Relaxed structures from a DFT study of a Ge dangling bond (backed by two Si and one Ge) near the interface of SiO2 on relaxed Si0.25Ge0.75(001)

They can include metastable forms and reference structures, such as a clean host or a free molecule. Learned potentials proposed many of the starting structures, and made any amorphous part.

A reaction's end (Ge70H5O72Si66, charge +1), relaxed in r2SCAN:
213
Lattice="11.2212 0 0 0 11.2212 0 0.0683 0.5976 30.4881" pbc="T T T"
O 10.591 5.547 0.103
O 11.143 0.317 0.354
O 3.579 11.126 0.443
Ge 6.681 1.176 0.503
Ge 1.679 7.423 0.482
O 5.377 9.3 0.463
Si 4.8 4.819 0.714
Si 6.685 6.38 0.723
Si 0.973 1.485 0.822
Si 10.086 10.374 0.821
Si 9.643 4.488 0.892
Si 5.888 8.37 1.716
Si 2.767 0.375 1.822
Ge 5.675 2.936 1.927
Ge 2.911 5.814 1.868
Ge 8.348 0.186 2.03
Ge 0.103 8.644 1.953
Ge 11.053 3.033 2.116
Ge 8.317 5.749 2.318
Ge 4.179 1.604 3.327
Ge 1.461 4.406 3.329
Ge 4.302 7.262 3.281
Ge 7.052 9.819 3.32
Ge 1.584 10.022 3.311
Ge 9.867 7.271 3.414
Ge 9.712 1.592 3.519
Ge 7.019 4.192 3.585
Ge 0.041 0.132 4.742
Si 2.918 8.62 4.74
Ge 5.591 11.304 4.684
Si 2.833 3.006 4.751
Ge 5.573 5.744 4.785
Ge 0.034 5.784 4.771
Si 8.483 8.611 4.819
Si 8.44 2.939 4.987
Ge 1.44 1.594 6.126
Ge 1.476 7.221 6.117
Ge 7.066 7.167 6.136
Ge 6.999 1.485 6.184
Si 4.18 4.362 6.168
Si 9.864 4.38 6.197
Si 4.233 9.971 6.151
Si 9.86 9.978 6.167
Ge 2.848 0.156 7.537
Ge 5.591 2.956 7.545
Ge 5.636 8.591 7.532
Ge 0.033 2.982 7.561
Ge 2.823 5.771 7.555
Ge 8.461 5.764 7.569
Ge 0.032 8.591 7.552
Ge 8.465 11.342 7.574
Ge 4.207 1.576 9.002
Ge 9.843 1.575 8.982
Ge 7.052 4.331 8.973
Ge 1.443 4.357 8.997
Ge 4.225 7.194 8.966
Ge 9.834 7.194 8.995
Ge 7.055 9.949 8.992
Ge 1.456 9.971 8.99
Si 2.848 2.992 10.391
Si 8.471 2.968 10.371
Ge 5.609 5.748 10.364
Ge 11.217 5.736 10.391
Si 2.86 8.584 10.382
Si 8.437 8.584 10.384
Ge 0.024 11.372 10.4
Ge 5.638 11.373 10.394
Ge 1.449 7.156 11.743
Si 4.241 9.958 11.749
Si 9.807 9.962 11.727
Ge 1.467 1.602 11.783
Ge 7.083 1.599 11.776
Si 9.823 4.324 11.766
Si 4.214 4.365 11.759
Ge 7.029 7.176 11.753
Ge 8.425 5.721 13.127
Ge 11.184 8.55 13.073
Ge 2.905 11.38 13.142
Ge 11.244 2.998 13.199
Ge 5.657 3.05 13.152
Ge 2.824 5.717 13.189
Ge 5.593 8.567 13.176
Ge 8.48 11.362 13.168
Ge 1.391 9.954 14.415
Ge 9.818 7.108 14.529
Ge 4.341 1.6 14.566
Ge 9.857 1.579 14.615
Ge 4.141 7.182 14.617
Ge 7.086 9.92 14.568
Ge 1.448 4.331 14.705
Ge 7.004 4.462 14.669
Si 8.508 8.539 15.934
Si 2.674 8.591 15.908
Si 2.884 2.868 16.032
Si 8.413 2.973 15.953
Ge 0.087 11.339 15.959
Ge 5.752 11.355 15.991
Ge 11.238 5.832 16.085
Ge 5.575 5.932 16.129
Ge 3.766 10.365 17.038
Si 2.043 0.861 17.124
Si 10.317 9.507 17.124
Si 0.844 7.822 17.227
Si 7.228 1.517 17.337
Si 4.301 4.277 17.342
Ge 9.823 4.27 17.427
Si 7.028 7.44 17.427
H 10.903 3.332 18.082
O 8.451 0.881 18.268
O 7.691 6.351 18.437
Si 5.57 2.646 18.53
O 3.324 5.065 18.495
O 6.459 8.604 18.458
H 3.954 10.011 18.511
O 9.906 9.911 18.677
O 1.854 0.834 18.792
O 1.066 7.612 18.893
O 4.378 1.593 18.964
H 0.311 4.52 19.128
Si 8.809 5.516 19.218
Si 9.025 11.076 19.383
Si 2.961 1.547 19.73
O 0.888 5.122 19.668
Si 2.519 4.588 19.785
O 9.949 6.557 19.784
O 2.338 3.032 19.922
O 6.218 3.158 19.925
Si 0.295 6.747 19.988
Si 6.64 9.192 19.962
O 7.714 10.394 20.054
O 9.986 0.627 20.457
O 8.124 4.835 20.521
O 5.209 9.74 20.522
Si 6.685 4.25 21.001
O 5.535 5.391 21.029
O 7.127 8.021 20.996
O 3.218 0.959 21.189
O 2.93 5.242 21.163
O 4.007 7.544 21.294
O 0.707 7.088 21.478
Si 4.234 6.015 21.736
Si 4.436 9.03 21.769
Si 10.564 11.474 21.94
O 10.075 9.948 22.141
O 3.119 9.825 22.238
O 0.954 11.478 22.181
O 6.836 3.5 22.403
Si 2.558 11.346 22.401
Si 6.941 8.004 22.613
O 5.558 8.817 22.944
O 9.89 1.238 23.02
O 6.882 6.482 23.146
Si 0.526 6.879 23.087
O 4.224 5.812 23.331
O 11.042 5.463 23.383
O 8.171 8.672 23.365
Si 9.687 9.148 23.48
O 10.77 7.991 23.683
O 3.091 0.663 23.824
O 1.954 6.996 23.8
Si 6.563 3.057 23.931
O 5.173 2.26 24.074
O 9.83 3.457 24.344
Si 9.315 1.949 24.354
O 7.703 1.998 24.354
Si 3.22 6.299 24.516
Si 10.136 4.988 24.647
Si 7.182 5.938 24.657
O 6.585 4.433 24.805
O 8.787 5.865 24.805
O 9.715 10.079 24.758
Si 4.077 1.394 24.891
O 2.786 5.009 25.359
O 3.947 7.389 25.447
O 9.806 1.218 25.71
O 3.172 2.438 25.715
O 6.541 7.01 25.698
O 4.77 11.59 25.949
O 10.977 5.136 26.006
Si 10.243 10.911 26
O 0.635 10.802 26.116
Si 3.215 3.877 26.426
Si 5.207 7.603 26.447
O 5.233 9.169 26.867
O 4.663 4.197 27.058
Si 4.521 10.594 27.223
O 9.592 10.279 27.339
O 2.915 10.443 27.378
Si 1.434 11.038 27.514
O 2.193 3.86 27.648
Si 10.736 5.083 27.599
O 1.335 1.389 27.833
O 5.026 6.714 27.785
O 9.231 5.591 27.936
O 10.946 3.565 28.164
Si 5.249 5.161 28.212
O 6.81 4.754 28.326
O 0.587 6.108 28.264
Si 1.182 2.878 28.413
Si 10.302 9.75 28.696
O 0.641 10.226 28.67
O 5.053 11.176 28.655
O 10.339 8.154 28.884
Si 8.076 5.433 29.058
Si 0.187 7.082 29.504
O 4.524 4.964 29.644
H 7.437 2.322 29.747
O 7.536 6.832 29.726
O 9.492 10.402 29.925
O 1.57 2.856 29.972
O 8.676 4.478 30.242
Si 5.107 11.345 30.294
H 2.751 9.044 30.442

A reaction's end (Ge70H5O72Si66, charge +1), relaxed in r2SCAN:
213
Lattice="11.2212 0 0 0 11.2212 0 0.0683 0.5976 30.4881" pbc="T T T"
O 10.589 5.559 0.109
O 11.144 0.32 0.356
O 3.578 11.128 0.442
Ge 6.681 1.174 0.503
Ge 1.681 7.426 0.484
O 5.373 9.3 0.473
Si 4.801 4.819 0.706
Si 6.686 6.38 0.722
Si 0.974 1.492 0.812
Si 10.089 10.376 0.827
Si 9.644 4.492 0.89
Si 5.889 8.367 1.72
Si 2.765 0.381 1.818
Ge 5.675 2.936 1.924
Ge 2.913 5.813 1.866
Ge 8.348 0.187 2.033
Ge 0.105 8.645 1.958
Ge 11.053 3.036 2.113
Ge 8.316 5.748 2.32
Ge 4.18 1.604 3.327
Ge 1.463 4.406 3.328
Ge 4.303 7.259 3.284
Ge 7.054 9.818 3.322
Ge 1.586 10.026 3.312
Ge 9.867 7.271 3.416
Ge 9.714 1.594 3.519
Ge 7.017 4.191 3.584
Ge 0.041 0.133 4.744
Si 2.919 8.62 4.74
Ge 5.591 11.303 4.685
Si 2.833 3.004 4.752
Ge 5.572 5.742 4.787
Ge 0.034 5.782 4.772
Si 8.483 8.609 4.822
Si 8.439 2.939 4.987
Ge 1.44 1.592 6.128
Ge 1.477 7.22 6.118
Ge 7.066 7.164 6.138
Ge 7 1.483 6.185
Si 4.179 4.36 6.171
Si 9.864 4.378 6.199
Si 4.234 9.969 6.153
Si 9.86 9.976 6.169
Ge 2.848 0.153 7.539
Ge 5.59 2.953 7.547
Ge 5.636 8.588 7.535
Ge 0.031 2.978 7.564
Ge 2.822 5.769 7.558
Ge 8.461 5.761 7.573
Ge 0.032 8.589 7.554
Ge 8.465 11.34 7.576
Ge 4.205 1.573 9.005
Ge 9.845 1.569 8.989
Ge 7.053 4.325 8.975
Ge 1.438 4.356 8.999
Ge 4.225 7.19 8.971
Ge 9.833 7.192 8.998
Ge 7.054 9.946 8.993
Ge 1.457 9.966 8.993
Si 2.843 2.99 10.392
Si 8.471 2.963 10.376
Ge 5.61 5.741 10.366
Ge 11.213 5.734 10.397
Si 2.857 8.578 10.386
Si 8.436 8.583 10.387
Ge 0.026 11.363 10.409
Ge 5.636 11.369 10.395
Si 9.809 9.952 11.738
Ge 1.463 1.604 11.79
Ge 7.082 1.591 11.778
Si 9.819 4.321 11.772
Si 4.208 4.361 11.76
Ge 1.448 7.15 11.751
Ge 7.029 7.171 11.754
Si 4.239 9.954 11.751
Ge 5.654 3.043 13.148
Ge 8.423 5.721 13.134
Ge 11.178 8.533 13.088
Ge 2.902 11.374 13.146
Ge 11.242 3 13.209
Ge 2.822 5.71 13.197
Ge 5.584 8.554 13.173
Ge 8.482 11.359 13.174
Ge 1.388 9.949 14.416
Ge 4.331 1.61 14.573
Ge 9.843 1.59 14.625
Ge 9.835 7.072 14.554
Ge 4.134 7.181 14.626
Ge 7.102 9.886 14.555
Ge 1.453 4.323 14.718
Ge 6.969 4.476 14.662
Si 8.42 3.041 15.948
Si 8.505 8.503 15.938
Si 2.659 8.584 15.913
Ge 0.087 11.342 15.959
Ge 5.729 11.292 15.964
Si 2.883 2.865 16.056
Ge 0.037 5.801 16.129
Ge 5.547 5.921 16.147
Si 2.042 0.861 17.142
Si 10.317 9.489 17.093
Ge 3.748 10.354 17.052
Si 7.086 1.603 17.216
Si 0.843 7.819 17.262
Si 4.235 4.317 17.396
Si 7.036 7.387 17.435
Ge 9.862 4.243 17.496
H 10.812 3.126 18.012
H 9.259 1.729 18.223
O 8.566 1.051 18.357
O 7.697 6.285 18.427
O 3.256 5.095 18.504
O 6.464 8.561 18.453
H 3.974 10.008 18.518
Si 5.526 2.703 18.56
O 9.896 9.934 18.647
O 1.866 0.814 18.804
O 1.039 7.712 18.91
O 4.373 1.64 19.041
Si 8.864 5.543 19.256
Si 9.071 11.039 19.45
O 0.858 5.229 19.672
O 9.937 6.663 19.75
Si 2.918 1.604 19.756
Si 2.354 4.642 19.777
O 2.257 3.058 19.869
O 6.348 3.186 19.866
Si 6.632 9.193 19.935
O 7.651 10.469 19.924
Si 0.318 6.729 19.98
O 10.014 0.61 20.495
O 5.204 9.723 20.499
O 8.178 4.877 20.571
Si 6.73 4.271 20.995
O 5.564 5.391 21.011
O 7.196 8.093 20.997
O 3.16 1.006 21.218
O 2.965 5.153 21.169
O 4.008 7.515 21.253
O 0.654 7.191 21.481
Si 4.23 5.978 21.704
Si 4.426 8.997 21.74
Si 10.573 11.462 22.002
O 3.128 9.82 22.205
O 10.009 9.959 22.164
O 0.951 11.421 22.243
O 6.836 3.477 22.379
Si 2.565 11.332 22.414
Si 6.951 8.009 22.609
O 5.551 8.797 22.914
O 9.907 1.262 23.042
O 6.903 6.478 23.112
Si 0.514 6.922 23.069
O 4.242 5.834 23.312
O 11.02 5.508 23.37
O 8.153 8.666 23.418
Si 9.667 9.151 23.52
O 10.779 8.029 23.735
O 3.114 0.625 23.84
O 1.952 6.998 23.779
Si 6.566 3.057 23.914
O 5.185 2.244 24.064
O 7.716 2.016 24.358
Si 9.326 1.979 24.375
O 9.846 3.483 24.356
Si 3.22 6.303 24.487
Si 10.139 5.022 24.639
Si 7.176 5.943 24.633
O 6.575 4.439 24.776
O 8.776 5.875 24.814
O 9.685 10.121 24.769
Si 4.092 1.386 24.892
O 2.8 5.005 25.333
O 3.93 7.392 25.438
O 9.815 1.248 25.733
O 3.182 2.435 25.703
O 6.522 7.014 25.666
O 10.983 5.177 25.998
Si 10.237 10.934 26.014
O 4.789 11.597 25.961
O 0.629 10.807 26.117
Si 3.223 3.88 26.406
Si 5.195 7.602 26.428
O 5.228 9.166 26.86
O 4.669 4.195 27.049
Si 4.524 10.592 27.222
O 9.59 10.297 27.352
O 2.916 10.449 27.37
Si 1.436 11.044 27.51
O 2.199 3.865 27.63
Si 10.742 5.099 27.589
O 1.34 1.395 27.827
O 5.029 6.713 27.77
O 9.237 5.603 27.937
O 10.95 3.575 28.141
Si 5.253 5.163 28.2
O 6.815 4.758 28.32
O 0.594 6.111 28.272
Si 1.185 2.888 28.396
Si 10.306 9.758 28.7
O 0.645 10.235 28.672
O 5.054 11.165 28.66
O 10.345 8.161 28.882
Si 8.08 5.438 29.053
Si 0.189 7.087 29.506
O 4.531 4.968 29.635
H 7.438 2.322 29.749
O 7.538 6.834 29.727
O 9.495 10.4 29.935
O 1.562 2.865 29.96
O 8.68 4.482 30.238
Si 5.106 11.342 30.295
H 2.754 9.048 30.45

A reaction's end (Ge70H5O72Si66, charge +1), relaxed in r2SCAN:
213
Lattice="11.2212 0 0 0 11.2212 0 0.0683 0.5976 30.4881" pbc="T T T"
O 10.594 5.554 0.11
O 11.147 0.319 0.357
O 3.582 11.127 0.446
Ge 6.683 1.175 0.501
Ge 1.681 7.425 0.478
O 5.379 9.302 0.467
Si 4.802 4.819 0.711
Si 6.688 6.38 0.721
Si 0.977 1.489 0.817
Si 10.089 10.375 0.823
Si 9.645 4.491 0.89
Si 5.891 8.37 1.716
Si 2.77 0.379 1.821
Ge 5.679 2.937 1.926
Ge 2.913 5.816 1.866
Ge 8.351 0.189 2.03
Ge 0.108 8.645 1.953
Ge 11.056 3.036 2.113
Ge 8.319 5.751 2.319
Ge 4.183 1.606 3.327
Ge 1.465 4.408 3.327
Ge 4.305 7.262 3.281
Ge 7.057 9.82 3.32
Ge 1.588 10.025 3.311
Ge 9.871 7.273 3.414
Ge 9.716 1.595 3.518
Ge 7.022 4.193 3.584
Ge 0.045 0.135 4.742
Si 2.923 8.622 4.74
Ge 5.595 11.305 4.684
Si 2.837 3.008 4.751
Ge 5.576 5.745 4.785
Ge 0.038 5.785 4.77
Si 8.487 8.613 4.819
Si 8.444 2.941 4.987
Ge 1.445 1.595 6.126
Ge 1.481 7.222 6.116
Ge 7.071 7.168 6.135
Ge 7.004 1.486 6.184
Si 4.184 4.363 6.168
Si 9.869 4.382 6.198
Si 4.239 9.973 6.151
Si 9.865 9.979 6.167
Ge 2.854 0.157 7.538
Ge 5.596 2.958 7.545
Ge 5.643 8.593 7.533
Ge 0.039 2.983 7.563
Ge 2.828 5.773 7.556
Ge 8.466 5.766 7.571
Ge 0.037 8.594 7.553
Ge 8.47 11.344 7.574
Ge 4.213 1.577 9.004
Ge 9.849 1.574 8.985
Ge 7.057 4.331 8.974
Ge 1.448 4.36 8.998
Ge 4.231 7.197 8.967
Ge 9.839 7.197 8.996
Ge 1.463 9.971 8.991
Ge 7.06 9.952 8.992
Si 2.853 2.995 10.392
Si 8.475 2.968 10.372
Ge 5.616 5.75 10.367
Ge 11.223 5.741 10.394
Si 2.867 8.586 10.384
Si 8.443 8.588 10.387
Ge 0.033 11.372 10.404
Ge 5.643 11.374 10.397
Ge 1.459 7.156 11.748
Si 9.814 9.961 11.734
Ge 1.476 1.603 11.785
Ge 7.091 1.597 11.779
Si 9.827 4.327 11.763
Si 4.22 4.368 11.762
Ge 7.031 7.184 11.756
Si 4.246 9.96 11.752
Ge 8.431 5.721 13.127
Ge 11.201 8.553 13.081
Ge 2.916 11.386 13.149
Ge 5.657 3.043 13.152
Ge 11.247 3.003 13.196
Ge 2.834 5.72 13.198
Ge 5.594 8.57 13.183
Ge 8.485 11.36 13.175
Ge 1.405 9.96 14.422
Ge 9.822 7.105 14.531
Ge 4.348 1.602 14.58
Ge 9.875 1.58 14.614
Ge 4.145 7.187 14.631
Ge 7.091 9.919 14.572
Ge 1.468 4.309 14.704
Ge 6.99 4.487 14.664
Si 8.392 2.961 15.94
Si 8.512 8.536 15.935
Si 2.679 8.598 15.919
Ge 0.1 11.342 15.968
Ge 5.766 11.358 15.997
Si 2.9 2.866 16.056
Ge 0.078 5.853 16.104
Ge 5.561 5.929 16.151
Ge 3.79 10.362 17.045
Si 2.065 0.849 17.139
Si 10.309 9.516 17.123
Ge 9.678 4.456 17.317
Si 0.853 7.862 17.275
Si 7.211 1.534 17.362
Si 4.273 4.3 17.393
Si 7.039 7.425 17.427
H 10.857 2.591 18.033
O 8.451 0.917 18.285
O 7.726 6.311 18.405
H 11.159 3.064 18.543
O 3.3 5.085 18.505
O 6.481 8.578 18.464
H 3.988 10.01 18.514
Si 5.561 2.677 18.56
O 9.881 9.931 18.662
O 1.882 0.795 18.799
O 1.046 7.708 18.918
O 4.378 1.629 19.013
Si 8.847 5.577 19.298
Si 9.012 11.088 19.392
O 0.878 5.214 19.63
Si 2.934 1.593 19.744
O 2.258 3.047 19.835
Si 2.38 4.631 19.763
O 9.957 6.644 19.786
O 6.285 3.195 19.912
Si 0.345 6.711 19.984
Si 6.643 9.181 19.967
O 7.693 10.405 20.042
O 9.98 0.626 20.464
O 5.199 9.706 20.505
O 8.152 4.875 20.571
Si 6.7 4.278 21.02
O 5.56 5.422 21.034
O 7.145 8.019 20.999
O 3.18 1.019 21.212
O 2.966 5.132 21.166
O 3.958 7.517 21.263
O 0.693 7.142 21.487
Si 4.209 5.986 21.713
Si 4.407 8.996 21.743
Si 10.553 11.469 21.951
O 10.042 9.952 22.149
O 3.115 9.835 22.201
O 0.941 11.46 22.195
O 6.832 3.502 22.408
Si 2.549 11.349 22.398
Si 6.931 7.992 22.616
O 5.527 8.776 22.92
O 9.886 1.243 23.024
O 6.9 6.471 23.15
Si 0.513 6.901 23.077
O 4.22 5.834 23.318
O 11.03 5.481 23.38
O 8.139 8.687 23.382
Si 9.662 9.149 23.491
O 10.746 7.997 23.704
O 3.091 0.641 23.83
O 1.936 7.005 23.814
Si 6.559 3.057 23.936
O 5.172 2.251 24.074
O 9.833 3.464 24.347
O 7.703 2.003 24.361
Si 9.316 1.958 24.358
Si 3.212 6.306 24.503
Si 10.139 4.997 24.644
Si 7.182 5.934 24.664
O 6.576 4.432 24.812
O 8.784 5.86 24.83
O 9.693 10.09 24.764
Si 4.074 1.386 24.888
O 2.796 5.007 25.348
O 3.938 7.389 25.448
O 9.809 1.228 25.716
O 3.17 2.432 25.712
O 6.534 7.008 25.7
O 10.984 5.138 26.006
Si 10.235 10.917 26.002
O 4.769 11.588 25.952
O 0.628 10.799 26.118
Si 3.216 3.876 26.415
Si 5.198 7.599 26.444
O 5.228 9.164 26.873
O 4.662 4.187 27.061
Si 4.518 10.59 27.221
O 9.587 10.287 27.345
O 2.911 10.442 27.38
Si 1.43 11.038 27.512
O 2.191 3.861 27.638
Si 10.739 5.085 27.595
O 1.333 1.388 27.833
O 5.02 6.71 27.785
O 9.235 5.593 27.939
O 10.947 3.568 28.167
Si 5.247 5.158 28.209
O 6.81 4.755 28.328
O 0.588 6.109 28.267
Si 1.183 2.88 28.406
Si 10.3 9.753 28.696
O 0.639 10.228 28.673
O 5.051 11.173 28.656
O 10.337 8.157 28.888
Si 8.078 5.434 29.055
Si 0.185 7.084 29.503
O 4.527 4.961 29.645
H 7.443 2.324 29.749
O 7.539 6.833 29.727
O 9.492 10.402 29.931
O 1.573 2.857 29.967
O 8.677 4.481 30.243
Si 5.107 11.344 30.291
H 2.756 9.046 30.446

A reaction's end (Ge70H5O72Si66, charge +1), relaxed in r2SCAN:
213
Lattice="11.2212 0 0 0 11.2212 0 0.0683 0.5976 30.4881" pbc="T T T"
O 10.585 5.555 0.094
O 11.148 0.314 0.355
O 3.582 11.124 0.447
Ge 6.684 1.176 0.501
Ge 1.679 7.424 0.478
O 5.382 9.3 0.459
Si 4.804 4.818 0.712
Si 6.689 6.381 0.719
Si 0.979 1.484 0.816
Si 10.091 10.373 0.83
Si 9.643 4.492 0.885
Si 5.893 8.371 1.714
Si 2.771 0.378 1.824
Ge 5.681 2.938 1.928
Ge 2.915 5.817 1.866
Ge 8.352 0.191 2.032
Ge 0.111 8.644 1.959
Ge 11.059 3.038 2.105
Ge 8.321 5.752 2.316
Ge 4.185 1.606 3.329
Ge 1.466 4.409 3.326
Ge 4.308 7.266 3.28
Ge 7.057 9.822 3.32
Ge 1.592 10.026 3.314
Ge 9.872 7.272 3.416
Ge 9.72 1.599 3.516
Ge 7.025 4.195 3.585
Ge 0.048 0.139 4.742
Si 2.927 8.625 4.743
Ge 5.598 11.309 4.686
Si 2.84 3.011 4.751
Ge 5.58 5.749 4.785
Ge 0.041 5.787 4.773
Si 8.489 8.615 4.819
Si 8.449 2.945 4.987
Ge 1.448 1.6 6.127
Ge 1.484 7.226 6.119
Ge 7.074 7.172 6.137
Ge 7.008 1.491 6.186
Si 4.187 4.368 6.168
Si 9.873 4.385 6.201
Si 4.242 9.977 6.155
Si 9.867 9.983 6.166
Ge 2.857 0.164 7.54
Ge 5.601 2.965 7.546
Ge 5.648 8.598 7.535
Ge 0.043 2.987 7.566
Ge 2.833 5.777 7.557
Ge 8.471 5.771 7.573
Ge 0.041 8.599 7.554
Ge 8.475 11.349 7.575
Ge 4.215 1.587 9.005
Ge 9.854 1.579 8.987
Ge 7.063 4.338 8.978
Ge 1.452 4.366 9
Ge 4.237 7.2 8.968
Ge 9.843 7.204 9
Ge 1.465 9.979 8.993
Ge 7.067 9.956 8.995
Si 2.859 3.004 10.397
Si 8.484 2.975 10.375
Ge 11.226 5.746 10.395
Ge 5.625 5.758 10.369
Si 2.87 8.59 10.38
Si 8.449 8.595 10.392
Ge 0.035 11.379 10.409
Ge 5.65 11.384 10.393
Ge 1.463 7.164 11.746
Si 4.251 9.968 11.742
Si 9.821 9.968 11.743
Ge 1.472 1.618 11.789
Ge 7.098 1.603 11.779
Si 9.832 4.335 11.772
Si 4.229 4.378 11.765
Ge 7.045 7.185 11.764
Ge 8.441 5.731 13.141
Ge 11.197 8.545 13.086
Ge 2.914 11.387 13.134
Ge 0.031 3.016 13.211
Ge 5.679 3.063 13.151
Ge 2.84 5.732 13.195
Ge 5.603 8.585 13.174
Ge 8.495 11.374 13.183
Ge 1.404 9.965 14.413
Ge 4.359 1.603 14.548
Ge 9.851 1.615 14.634
Ge 9.852 7.092 14.555
Ge 4.151 7.212 14.62
Ge 7.101 9.92 14.575
Ge 1.459 4.357 14.714
Ge 7.02 4.466 14.682
Si 8.524 8.528 15.933
Si 2.679 8.611 15.921
Ge 0.085 11.352 15.946
Si 2.906 2.879 16.006
Si 8.44 3.023 16.006
Ge 5.772 11.374 15.984
Ge 0.049 5.833 16.146
Ge 5.586 5.954 16.117
Ge 3.792 10.387 17.031
Si 2.06 0.869 17.075
Si 10.316 9.521 17.117
Si 7.219 1.539 17.344
Si 4.308 4.301 17.313
Si 0.854 7.864 17.264
Si 7.079 7.39 17.432
Ge 9.909 4.241 17.51
H 10.936 3.192 18.035
O 8.422 0.903 18.3
O 7.738 6.271 18.411
Si 5.609 2.749 18.525
O 3.3 4.999 18.488
O 6.506 8.548 18.464
H 3.971 10.089 18.521
O 9.889 9.934 18.662
O 1.859 0.842 18.774
O 1.064 7.766 18.925
O 4.332 1.845 19.098
Si 8.903 5.55 19.262
Si 9.004 11.076 19.388
H 1.102 2.886 19.454
Si 2.92 1.552 19.739
O 0.915 5.31 19.707
O 1.995 3.051 19.821
Si 2.391 4.722 19.758
O 9.96 6.691 19.762
O 6.355 3.28 19.856
Si 0.326 6.813 19.999
Si 6.66 9.148 19.962
O 7.696 10.383 20.057
O 9.98 0.612 20.468
O 5.194 9.648 20.483
O 8.223 4.911 20.599
Si 6.77 4.316 21.01
O 7.158 8.005 21.015
O 5.622 5.461 21.05
O 3.108 1.077 21.233
O 3.089 4.964 21.16
O 3.899 7.462 21.26
O 0.669 7.223 21.512
Si 4.251 5.951 21.727
Si 4.388 8.949 21.713
Si 10.53 11.446 21.958
O 3.115 9.838 22.144
O 10.004 9.939 22.167
O 0.925 11.421 22.2
O 6.84 3.495 22.382
Si 2.528 11.33 22.409
Si 6.921 7.973 22.624
O 5.491 8.725 22.902
O 9.896 1.242 23.026
Si 0.495 6.942 23.1
O 6.898 6.457 23.165
O 4.207 5.814 23.327
O 11.021 5.513 23.38
O 8.106 8.684 23.414
Si 9.627 9.157 23.523
O 3.095 0.619 23.826
O 1.934 7.022 23.811
O 10.732 8.024 23.757
Si 6.564 3.047 23.911
O 5.181 2.228 24.038
O 7.711 2.002 24.348
O 9.841 3.472 24.314
Si 9.323 1.966 24.356
Si 3.201 6.31 24.51
Si 10.138 5.002 24.643
Si 7.177 5.918 24.677
O 6.57 4.414 24.8
O 8.778 5.851 24.845
O 9.644 10.124 24.775
Si 4.085 1.382 24.878
O 2.775 5.014 25.351
O 3.938 7.391 25.445
O 9.82 1.253 25.72
O 3.183 2.445 25.68
O 6.525 6.99 25.712
O 4.775 11.591 25.948
O 10.985 5.128 26.002
Si 10.223 10.934 26.01
O 0.615 10.79 26.105
Si 3.215 3.879 26.408
Si 5.193 7.597 26.451
O 5.228 9.166 26.865
O 4.66 4.201 27.049
Si 4.516 10.591 27.219
O 9.581 10.309 27.356
O 2.908 10.44 27.354
Si 1.426 11.033 27.497
O 2.194 3.847 27.631
Si 10.74 5.082 27.595
O 1.329 1.385 27.807
O 5.005 6.714 27.793
O 9.234 5.589 27.932
O 10.948 3.564 28.164
Si 5.243 5.16 28.21
O 6.808 4.764 28.315
O 0.59 6.107 28.26
Si 1.183 2.87 28.4
Si 10.301 9.756 28.698
O 0.641 10.229 28.664
O 5.04 11.173 28.653
O 10.342 8.157 28.867
Si 8.076 5.436 29.051
Si 0.186 7.086 29.496
O 4.528 4.952 29.644
H 7.439 2.322 29.744
O 7.538 6.835 29.721
O 9.497 10.393 29.939
O 1.578 2.838 29.957
O 8.673 4.481 30.237
Si 5.107 11.344 30.292
H 2.751 9.045 30.438
